Relaxed structures from a DFT study of one Ru atom on free-standing monolayer 1T-SnS2 with one S vacancy in the upper face

They can include metastable forms and reference structures, such as a clean host or a free molecule. Learned potentials proposed many of the starting structures, and made any amorphous part.

A slab (RuS31Sn16, net moment 2 μB), relaxed in r2SCAN+rVV10:
48
Lattice="14.6204 0 0 -7.3102 12.6617 0 0 0 17" pbc="T T F"
S -5.64 11.713 6.223
S -0.143 2.457 7.092
S 3.888 2.199 7.296
S 7.327 8.183 7.326
S 9.192 5.052 7.503
S 5.381 11.589 7.49
S 5.485 5.26 7.634
S -1.899 5.358 7.64
S 1.829 5.35 7.591
S 3.594 8.409 7.647
Sn 1.738 1.032 7.667
S 7.394 2.005 7.653
S -0.077 8.466 7.737
S 1.867 11.552 7.746
S 11.183 1.95 7.832
S -3.768 8.608 7.845
Sn 7.521 10.557 7.773
S -1.903 11.498 7.761
Sn 9.139 7.113 8.813
Sn 3.573 4.14 9.036
Sn 7.3 4.133 9.045
Sn -0.001 4.187 8.96
Sn 5.494 1.048 9.056
Sn 11.038 4.109 9.131
Sn 5.394 7.353 9.117
Sn 9.266 0.977 9.206
Sn -1.829 7.353 9.221
Sn 1.814 7.362 9.159
Sn 0.049 10.528 9.225
Sn 3.757 10.47 9.197
Sn 13.162 0.96 9.392
Sn -3.557 10.619 9.456
S -6.095 10.98 9.976
Ru 1.416 0.623 10.094
S 1.704 2.952 10.397
S 7.399 6.365 10.434
S 5.468 3.16 10.506
S 10.853 6.335 10.527
S 5.52 9.36 10.501
S 3.605 0.229 10.603
S 9.132 3.153 10.568
S -1.772 3.296 10.618
S 3.629 6.193 10.568
S 0.005 6.26 10.575
S 1.84 9.453 10.647
S -0.008 12.651 10.614
S 3.773 12.565 10.665
S -1.814 9.414 10.777

A slab (RuS31Sn16, net moment 2 μB), relaxed in r2SCAN+rVV10:
48
Lattice="14.6204 0 0 -7.3102 12.6617 0 0 0 17" pbc="T T F"
S -0.019 1.926 6.223
S 5.247 11.315 7.092
S 3.864 2.261 7.325
S 10.766 2.275 7.296
S 5.644 5.441 7.502
S -5.423 11.533 7.489
S 7.318 2.126 7.634
S 3.613 8.344 7.64
S -1.775 11.576 7.645
S 1.756 11.577 7.591
Sn 12.851 0.995 7.666
S 9.18 5.407 7.653
S 0.011 8.369 7.736
S -3.633 8.509 7.745
Sn 1.712 1.24 7.773
S 1.734 5.101 7.845
S -1.703 5.27 7.76
S 7.334 8.716 7.831
Sn 3.885 4.365 8.812
Sn 9.243 1.031 9.036
Sn 7.385 4.262 9.045
Sn 3.678 10.573 8.961
Sn 5.55 1.002 9.116
Sn 10.96 4.24 9.056
Sn 5.537 7.512 9.131
Sn -1.838 7.446 9.225
Sn 1.85 7.407 9.22
Sn 9.135 7.544 9.205
Sn 0.021 10.558 9.158
Sn -3.642 10.686 9.196
Sn 7.201 10.926 9.39
Sn -0.114 4.278 9.455
S 0.843 1.899 9.976
Ru 13.367 0.92 10.093
S 11.206 0.006 10.396
S 5.403 3.232 10.433
S 3.749 0.107 10.499
S 9.144 3.162 10.507
S 3.703 6.238 10.527
S 7.436 0.052 10.567
S 12.614 3.013 10.603
S -3.648 6.336 10.614
S 7.318 6.339 10.568
S -1.802 9.535 10.646
S 1.88 9.542 10.575
S 5.336 9.486 10.617
S -5.464 9.654 10.664
S 0.058 6.389 10.777

A slab (RuS31Sn16, net moment 2 μB), relaxed in r2SCAN+rVV10:
48
Lattice="14.6204 0 0 -7.3102 12.6617 0 0 0 17" pbc="T T F"
S -5.459 11.416 6.673
S -0.172 2.381 6.803
S 3.796 2.154 6.947
S 7.293 8.199 6.98
S 5.463 5.212 7.21
S 9.177 5.178 7.233
S -1.889 5.333 7.25
S 1.823 5.344 7.191
S -3.666 8.447 7.179
S -0.016 8.488 7.238
S 3.642 8.463 7.222
S -1.753 11.622 7.178
S 5.504 11.682 7.222
S 7.389 2.077 7.291
S 1.876 11.639 7.306
Sn 1.683 1.051 7.55
S 11.172 2.001 7.529
Sn 7.288 10.343 8.142
Sn -3.659 10.612 8.542
Sn -0.032 4.243 8.61
Sn 3.591 4.169 8.626
Sn 5.417 7.318 8.643
Sn 9.136 7.334 8.579
Sn 5.478 1.05 8.664
Sn 7.308 4.183 8.702
Sn -1.834 7.421 8.71
Sn 1.813 7.406 8.696
Sn 0.022 10.564 8.728
Sn 3.694 10.571 8.739
Sn 9.229 1.043 8.847
Sn 10.987 4.201 8.79
Sn 13.113 1.03 9.153
S 8.944 9.766 9.891
Ru 1.381 0.816 9.983
S 5.611 9.482 9.993
S 3.523 0.047 10.079
S 1.735 3.007 10.094
S 5.417 3.144 10.118
S 3.63 6.282 10.137
S -0.003 6.36 10.144
S 7.307 6.362 10.086
S -1.904 9.548 10.124
S 9.11 3.197 10.247
S 10.887 6.444 10.157
S 1.844 9.489 10.181
S -0.027 12.651 10.197
S -1.809 3.396 10.297
S 3.699 12.583 10.327

A slab (RuS31Sn16), relaxed in r2SCAN+rVV10:
48
Lattice="14.6204 0 0 -7.3102 12.6617 0 0 0 17" pbc="T T F"
S -0.183 2.292 6.75
S -5.421 11.366 6.749
S 3.779 2.186 6.948
S 9.085 5.25 7.227
S -1.889 5.306 7.166
S 1.818 5.307 7.209
S -3.664 8.379 7.165
S 0.013 8.453 7.244
S -1.809 11.589 7.208
S 11.029 2.048 7.341
S 7.312 2.086 7.272
S 5.458 5.297 7.272
S 3.662 8.46 7.322
S 7.285 8.535 7.341
S 1.844 11.61 7.323
S 5.468 11.602 7.265
Sn 1.727 1.003 7.502
Sn 5.43 1.018 8.647
Sn -0.07 4.23 8.554
Sn 3.593 4.201 8.648
Sn -3.686 10.493 8.554
Sn 7.269 4.201 8.704
Sn 10.932 4.202 8.677
Sn -1.841 7.382 8.672
Sn 1.817 7.403 8.744
Sn 9.101 7.373 8.677
Sn 0.006 10.54 8.744
Sn 9.166 1.046 8.78
Sn 12.998 1.02 8.804
Sn 5.485 7.422 8.78
Sn 3.696 10.579 8.795
Sn 7.378 10.753 8.805
Ru 1.049 0.611 9.934
S 1.621 2.902 9.94
S -3.992 12.621 9.941
S 5.346 3.091 10.113
S -1.825 3.261 10.135
S -0.028 6.295 10.118
S 10.936 6.318 10.124
S -5.402 9.457 10.135
S -1.877 9.497 10.117
S 9.09 3.175 10.19
S 3.608 6.265 10.187
S 7.29 6.292 10.189
S 1.822 9.497 10.222
S -0.085 12.66 10.187
S 11.019 0.017 10.25
S 5.52 9.541 10.251

A slab (RuS31Sn16), relaxed in r2SCAN+rVV10:
48
Lattice="14.6204 0 0 -7.3102 12.6617 0 0 0 17" pbc="T T F"
Ru 12.867 1.012 6.812
S 0 2.372 6.906
S 5.257 11.475 6.907
S 10.949 2.12 7.061
S 3.633 2.119 7.194
S 7.303 2.103 7.189
S -1.813 5.3 7.224
S 1.839 5.309 7.188
S 5.501 5.264 7.18
S 9.14 5.284 7.189
S 3.632 8.413 7.188
S -3.687 8.465 7.231
S -0.03 8.457 7.216
S 7.291 8.455 7.194
S -5.504 11.617 7.186
S -1.865 11.621 7.23
S 1.813 11.58 7.223
Sn 1.802 1.121 8.622
Sn 7.327 4.21 8.639
Sn 7.239 10.539 8.622
Sn 9.184 1.04 8.654
Sn 5.482 1.069 8.674
Sn 3.662 4.242 8.65
Sn 11.001 4.186 8.655
Sn 0.021 4.262 8.686
Sn -1.848 7.407 8.689
Sn 1.815 7.392 8.66
Sn 5.467 7.368 8.651
Sn 9.125 7.378 8.675
Sn 3.629 10.51 8.685
Sn -3.704 10.578 8.691
Sn -0.03 10.557 8.689
Sn 13.237 0.797 9.322
S 3.597 0.035 10.133
S 7.335 0.018 10.133
S 5.496 3.173 10.117
S 9.154 3.155 10.111
S 3.661 6.327 10.122
S 7.309 6.314 10.117
S 10.961 6.299 10.134
S -0.006 6.358 10.143
S 1.8 9.486 10.142
S 9.078 9.528 10.133
S -1.75 3.154 10.188
S 1.842 3.26 10.158
S 5.407 9.436 10.158
S -1.877 9.524 10.155
S 3.702 12.599 10.187

A slab (RuS31Sn16, net moment 2 μB), relaxed in r2SCAN+rVV10:
48
Lattice="14.6204 0 0 -7.3102 12.6617 0 0 0 17" pbc="T T F"
S -5.129 11.223 6.448
S 3.979 2.306 6.926
Sn 2.179 0.771 7.245
S -3.606 8.3 7.239
S -1.719 11.618 7.287
S 7.4 2.125 7.422
S -1.835 5.235 7.406
S 1.797 5.309 7.386
S 5.472 5.33 7.429
S 9.115 5.266 7.412
S 0.027 8.443 7.397
S 0.009 1.945 7.469
S 3.65 8.465 7.473
S 7.281 8.616 7.466
S 1.829 11.643 7.516
S 5.29 11.672 7.464
S 11.057 2.075 7.622
Sn -3.671 10.481 8.507
Sn 5.496 1.047 8.727
Sn 3.576 4.226 8.808
Sn -1.829 7.391 8.826
Sn 9.114 7.421 8.799
Sn 7.279 4.246 8.869
Sn 10.943 4.239 8.949
Sn -0.049 4.269 8.9
Sn 1.827 7.405 8.895
Sn 5.494 7.462 8.92
Sn 0.007 10.552 8.889
Sn 7.319 10.813 8.923
Sn 9.136 1.071 9.006
Sn 3.658 10.567 8.966
Sn 12.795 0.99 9.194
Ru 0.931 0.781 9.427
S 3.214 0.034 9.756
S 1.668 2.909 10.113
S 5.349 3.09 10.229
S -5.33 9.506 10.173
S -1.912 9.56 10.2
S 3.625 6.295 10.344
S -3.684 6.384 10.298
S -0.022 6.373 10.341
S 7.3 6.352 10.33
S 7.183 0.023 10.354
S 9.055 3.212 10.405
S -1.862 3.303 10.448
S 1.813 9.497 10.39
S 5.539 9.58 10.4
S 3.585 12.647 10.552

A slab (RuS31Sn16), relaxed in r2SCAN+rVV10:
48
Lattice="14.6204 0 0 -7.3102 12.6617 0 0 0 17" pbc="T T F"
S -5.519 11.42 6.833
S 5.517 11.421 6.833
S -0.008 2.232 6.891
S -0.002 8.437 7.037
S 7.309 2.139 7.144
S -1.866 5.261 7.113
S 1.862 5.261 7.112
S -3.688 8.402 7.078
S 3.684 8.401 7.076
S -1.818 11.661 7.07
S 1.814 11.662 7.069
S 3.607 2.085 7.249
S 5.493 5.259 7.151
S 9.124 5.259 7.152
S 7.308 8.457 7.226
S 11.012 2.085 7.252
Ru -0.003 0.097 7.69
Sn -3.709 10.582 8.435
Sn 3.705 10.581 8.435
Sn -0.002 4.215 8.536
Sn -1.829 7.406 8.521
Sn 1.825 7.406 8.52
Sn -0.002 10.549 8.501
Sn 5.514 1.059 8.605
Sn 9.104 1.059 8.606
Sn 3.674 4.25 8.624
Sn 7.308 4.226 8.648
Sn 10.943 4.25 8.626
Sn 5.468 7.365 8.618
Sn 9.148 7.366 8.618
Sn 7.308 10.399 8.821
Sn 1.977 1.139 8.927
Sn 12.64 1.14 8.931
S -1.853 9.527 9.94
S 1.85 9.526 9.939
S -0.002 6.347 9.982
S -0.002 12.641 10.045
S 5.478 3.161 10.098
S 9.138 3.161 10.098
S 3.637 6.35 10.061
S 7.308 6.334 10.102
S -3.641 6.351 10.062
S -5.398 9.476 10.115
S 5.393 9.474 10.114
S -3.57 12.59 10.137
S 3.567 12.589 10.138
S -1.82 3.274 10.167
S 1.817 3.273 10.165

A slab (RuS31Sn16, net moment 2 μB), relaxed in r2SCAN+rVV10:
48
Lattice="14.6204 0 0 -7.3102 12.6617 0 0 0 17" pbc="T T F"
S -6.492 12.189 6.782
S 3.854 2.224 6.859
S 0.059 2.572 6.891
S 7.311 8.211 6.859
S 5.112 11.323 6.89
S 7.416 2.081 7.014
S 9.216 5.199 7.015
S -3.638 8.505 7.04
S -1.875 11.56 7.04
S 11.284 1.927 7.122
S -1.793 5.347 7.105
S 5.51 5.259 7.063
S 1.783 11.541 7.106
Ru 13.305 0.759 7.228
S 1.864 5.333 7.174
S -0.013 8.449 7.175
S 3.624 8.38 7.174
Sn 1.903 1.349 8.077
Sn 7.094 10.339 8.077
Sn 5.547 1.068 8.419
Sn 9.158 7.323 8.419
Sn 9.298 1.026 8.512
Sn 11.071 4.096 8.512
Sn 7.38 4.18 8.472
Sn 3.703 4.262 8.55
Sn 5.47 7.324 8.551
Sn -1.833 7.368 8.585
Sn -3.539 10.484 8.607
Sn 0.012 10.564 8.585
Sn -0.015 4.287 8.678
Sn 1.845 7.376 8.651
Sn 3.59 10.531 8.678
S 3.414 0.05 9.69
S 8.974 9.68 9.69
Sn 13.262 0.784 9.813
S 5.518 3.127 9.94
S 7.361 6.319 9.94
S 7.261 0.021 9.964
S 1.877 3.055 9.964
S 9.158 3.154 9.971
S 10.922 6.363 9.964
S 5.603 9.508 9.964
S 3.711 6.298 10.103
S 0.005 6.371 10.113
S -1.849 9.509 10.097
S 1.794 9.472 10.114
S -1.813 3.368 10.218
S 3.487 12.547 10.218

A slab (RuS31Sn16, net moment 2 μB), relaxed in r2SCAN+rVV10:
48
Lattice="14.6204 0 0 -7.3102 12.6617 0 0 0 17" pbc="T T F"
S 4.97 11.49 6.447
S 7.315 8.063 6.927
Sn 6.885 10.389 7.245
S 1.677 11.635 7.24
S 3.607 8.341 7.287
S 7.31 2.135 7.413
S 5.448 5.191 7.422
S 9.186 5.258 7.43
S -0.016 8.418 7.398
S -3.614 8.451 7.386
S -1.863 11.633 7.406
S 11.127 2.047 7.467
S 0.151 2.246 7.464
S -1.808 5.268 7.474
S 1.855 5.256 7.516
S -5.635 11.681 7.469
S 3.575 2.049 7.622
Sn 3.598 10.601 8.508
Sn 5.465 7.379 8.727
Sn 9.176 1.059 8.801
Sn 9.178 7.452 8.809
Sn 0.001 10.55 8.827
Sn 13.012 0.917 8.925
Sn 5.505 1.066 8.949
Sn 7.344 4.236 8.87
Sn 11.022 4.173 8.921
Sn -1.814 7.377 8.895
Sn 1.821 7.38 8.889
Sn -3.593 10.57 8.9
Sn 0.009 4.21 8.966
Sn 3.665 4.214 9.005
Sn 1.766 1.085 9.194
Ru 7.516 11.465 9.427
S 5.729 9.862 9.757
S -5.629 9.763 10.113
S 7.308 6.484 10.229
S 1.921 9.537 10.2
S 3.582 12.525 10.175
S 9.157 3.164 10.33
S -3.675 6.375 10.345
S -1.785 9.494 10.341
S 0.056 12.66 10.299
S 12.833 3.075 10.4
S 5.56 3.214 10.405
S 0.004 6.343 10.39
S 3.734 6.43 10.354
S -3.522 12.624 10.448
S 1.846 3.234 10.553

A slab (RuS31Sn16), relaxed in r2SCAN+rVV10:
48
Lattice="14.6204 0 0 -7.3102 12.6617 0 0 0 17" pbc="T T F"
Ru 6.987 12.474 6.295
S -0.025 1.834 7.11
S 5.254 11.476 7.108
S -5.734 11.726 7.115
S 3.869 2.237 7.348
S 7.416 2.129 7.609
S 1.743 5.253 7.602
S 5.549 5.364 7.61
S -0.042 8.42 7.627
S 3.69 8.482 7.646
S -1.893 11.549 7.602
S 1.877 11.621 7.644
S -1.8 5.258 7.685
S 9.161 5.293 7.679
S -3.661 8.48 7.686
S 11.059 2.077 7.789
S 7.326 8.544 7.794
Sn 1.982 1.148 8.502
Sn 5.532 1.065 8.97
Sn 3.685 4.263 8.971
Sn 9.168 1.055 9.148
Sn 7.323 4.231 9.104
Sn -1.824 7.392 9.123
Sn 1.854 7.419 9.07
Sn 0.039 10.563 9.07
Sn 10.961 4.207 9.173
Sn 5.495 7.416 9.151
Sn 9.121 7.393 9.175
Sn 3.651 10.552 9.208
Sn -0.02 4.376 9.256
Sn -3.535 10.462 9.257
Sn 12.873 1.019 9.367
Sn 7.317 10.642 9.377
S 3.472 0.053 10.302
S 1.779 2.986 10.302
S 7.251 0.028 10.53
S 5.437 3.142 10.476
S 3.646 6.27 10.531
S 9.105 3.165 10.615
S -3.636 6.344 10.595
S 7.291 6.305 10.617
S 0.033 6.41 10.636
S -1.746 9.49 10.636
S 1.821 9.497 10.58
S -1.772 3.309 10.692
S 5.358 9.412 10.705
S -5.333 9.477 10.696
S 3.521 12.601 10.7

A slab (RuS31Sn16, net moment 2 μB), relaxed in r2SCAN+rVV10:
48
Lattice="14.6204 0 0 -7.3102 12.6617 0 0 0 17" pbc="T T F"
S 5.648 11.685 6.224
S -5.117 11.555 7.093
S 10.729 2.22 7.325
S 7.265 8.189 7.296
S 0.033 2.201 7.488
S 7.085 2.171 7.501
S -1.83 5.34 7.645
S 9.119 5.278 7.633
S -3.597 8.397 7.59
S -1.725 11.622 7.637
S 1.756 5.265 7.744
S 5.345 5.251 7.651
S 0.055 8.49 7.736
Sn 7.329 10.635 7.666
Sn 12.688 0.865 7.774
S 3.403 1.998 7.829
S 3.595 8.555 7.76
S 2.023 11.615 7.843
Sn 8.897 1.185 8.811
Sn 7.235 4.269 9.044
Sn 9.104 7.493 9.035
Sn -3.688 10.564 8.958
Sn 5.345 1.043 9.128
Sn 10.975 4.309 9.116
Sn 5.466 7.374 9.055
Sn 3.518 4.143 9.203
Sn -0.126 4.168 9.194
Sn -1.846 7.405 9.157
Sn 1.778 7.351 9.224
Sn -0.032 10.564 9.218
Sn 1.556 0.777 9.389
Sn 3.659 10.428 9.455
S 5.242 12.444 9.976
Ru 7.137 11.117 10.095
S 9.118 3.067 10.432
S 9.011 9.705 10.396
S 7.364 0.091 10.525
S 12.652 3.193 10.496
S 7.307 6.342 10.506
S 5.47 3.172 10.566
S -0.048 6.336 10.646
S 3.645 6.337 10.613
S 10.855 6.417 10.567
S 5.701 9.42 10.602
S -1.895 9.523 10.573
S -3.575 12.544 10.614
S 1.68 3.105 10.662
S 1.745 9.521 10.776

A slab (RuS31Sn16), relaxed in r2SCAN+rVV10:
48
Lattice="14.6204 0 0 -7.3102 12.6617 0 0 0 17" pbc="T T F"
S -6.482 12.179 6.783
S 3.868 2.214 6.858
S 0.071 2.56 6.888
S 7.323 8.202 6.861
S 5.124 11.312 6.888
S 7.428 2.071 7.015
S 9.228 5.189 7.016
S -3.627 8.496 7.041
S -1.864 11.549 7.041
S 11.294 1.917 7.122
S 5.523 5.249 7.063
S -1.783 5.336 7.104
S 1.794 11.531 7.104
Ru 13.315 0.748 7.226
S 1.877 5.322 7.173
S -0.002 8.438 7.174
S 3.636 8.369 7.174
Sn 1.916 1.339 8.074
Sn 7.104 10.329 8.079
Sn 5.559 1.058 8.42
Sn 9.17 7.314 8.422
Sn 9.309 1.016 8.511
Sn 11.082 4.086 8.512
Sn 7.392 4.17 8.474
Sn 3.715 4.251 8.55
Sn 5.482 7.313 8.551
Sn -1.821 7.358 8.584
Sn 1.857 7.364 8.649
Sn -3.527 10.474 8.609
Sn 0.024 10.553 8.584
Sn -0.003 4.275 8.675
Sn 3.601 10.52 8.675
S 3.425 0.04 9.691
S 8.985 9.671 9.692
Sn 13.27 0.774 9.814
S 5.53 3.117 9.941
S 7.373 6.308 9.942
S 7.273 0.01 9.964
S 1.889 3.042 9.962
S 9.171 3.142 9.971
S 10.934 6.352 9.964
S 5.614 9.498 9.964
S 3.722 6.287 10.102
S 0.016 6.36 10.111
S -1.836 9.497 10.096
S 1.806 9.461 10.111
S -1.801 3.357 10.216
S 3.498 12.536 10.217

A slab (RuS31Sn16, net moment 2 μB), relaxed in r2SCAN+rVV10:
48
Lattice="14.6204 0 0 -7.3102 12.6617 0 0 0 17" pbc="T T F"
S -5.656 11.692 6.221
S 5.109 11.562 7.091
S 3.885 2.23 7.328
S 7.348 8.199 7.296
S -0.038 2.213 7.487
S 7.529 2.182 7.503
S 5.494 5.286 7.636
S 1.823 5.351 7.648
S 3.588 8.407 7.592
S 1.717 11.632 7.64
S -1.763 5.276 7.747
S 9.269 5.261 7.655
S -0.063 8.501 7.739
Sn 7.283 10.645 7.666
Sn 1.926 0.875 7.77
S 11.21 2.009 7.832
S -3.603 8.566 7.763
S -2.03 11.627 7.845
Sn 5.717 1.197 8.813
Sn 7.378 4.279 9.046
Sn 5.509 7.503 9.035
Sn 3.681 10.575 8.959
Sn 9.269 1.054 9.131
Sn 3.637 4.319 9.12
Sn 9.146 7.386 9.057
Sn 0.118 4.179 9.196
Sn 11.095 4.154 9.207
Sn -1.786 7.362 9.228
Sn 1.838 7.416 9.159
Sn 0.024 10.575 9.222
Sn 13.057 0.79 9.39
Sn -3.668 10.439 9.457
S -5.252 12.458 9.975
Ru 7.475 11.129 10.094
S 5.494 3.077 10.435
S 5.602 9.715 10.398
S 7.247 0.103 10.528
S 1.96 3.21 10.503
S 7.305 6.352 10.507
S 9.142 3.182 10.569
S -3.653 6.349 10.617
S 0.041 6.348 10.648
S 3.759 6.428 10.568
S 8.91 9.431 10.604
S 1.889 9.534 10.576
S 3.567 12.553 10.617
S -1.687 3.118 10.665
S -1.754 9.532 10.779

A slab (RuS31Sn16, net moment 2 μB), relaxed in r2SCAN+rVV10:
48
Lattice="14.6204 0 0 -7.3102 12.6617 0 0 0 17" pbc="T T F"
S -0.073 2.195 6.534
S 7.329 8.237 6.454
S 5.475 5.187 6.645
S 9.138 5.208 6.622
S -1.852 5.33 6.606
S 1.899 5.316 6.592
S 3.7 8.431 6.594
S -3.656 8.459 6.639
S 0.03 8.473 6.634
S -5.479 11.602 6.584
S 3.554 2.024 6.734
S 7.298 2.073 6.696
S -1.82 11.609 6.68
S 1.847 11.623 6.654
S 5.58 11.753 6.668
S 11.162 2.005 6.831
Sn 7.324 10.334 7.73
Ru 12.931 1.078 7.976
Sn 0.053 4.262 7.964
Sn 3.733 10.546 8.029
Sn 1.5 1.032 8.149
Sn 9.151 1.07 8.148
Sn 3.632 4.152 8.118
Sn 7.302 4.169 8.138
Sn 10.945 4.216 8.09
Sn 5.48 7.309 8.058
Sn 9.168 7.33 8.057
Sn -1.805 7.397 8.08
Sn 1.856 7.401 8.084
Sn -3.659 10.574 8.123
Sn 0.032 10.559 8.121
Sn 5.408 1.032 8.173
S 11.297 0.047 9.414
S -1.718 3.027 9.388
S 0.025 6.321 9.516
S 7.323 6.323 9.529
S 1.911 9.511 9.543
S 5.621 9.488 9.456
S 9.039 9.52 9.456
S 1.784 3.201 9.594
S 5.463 3.151 9.614
S 9.125 3.183 9.627
S -3.646 6.319 9.558
S 3.673 6.323 9.551
S -1.819 9.48 9.568
S -3.737 12.618 9.609
S 0.033 12.645 9.606
Sn 13.663 0.781 10.546
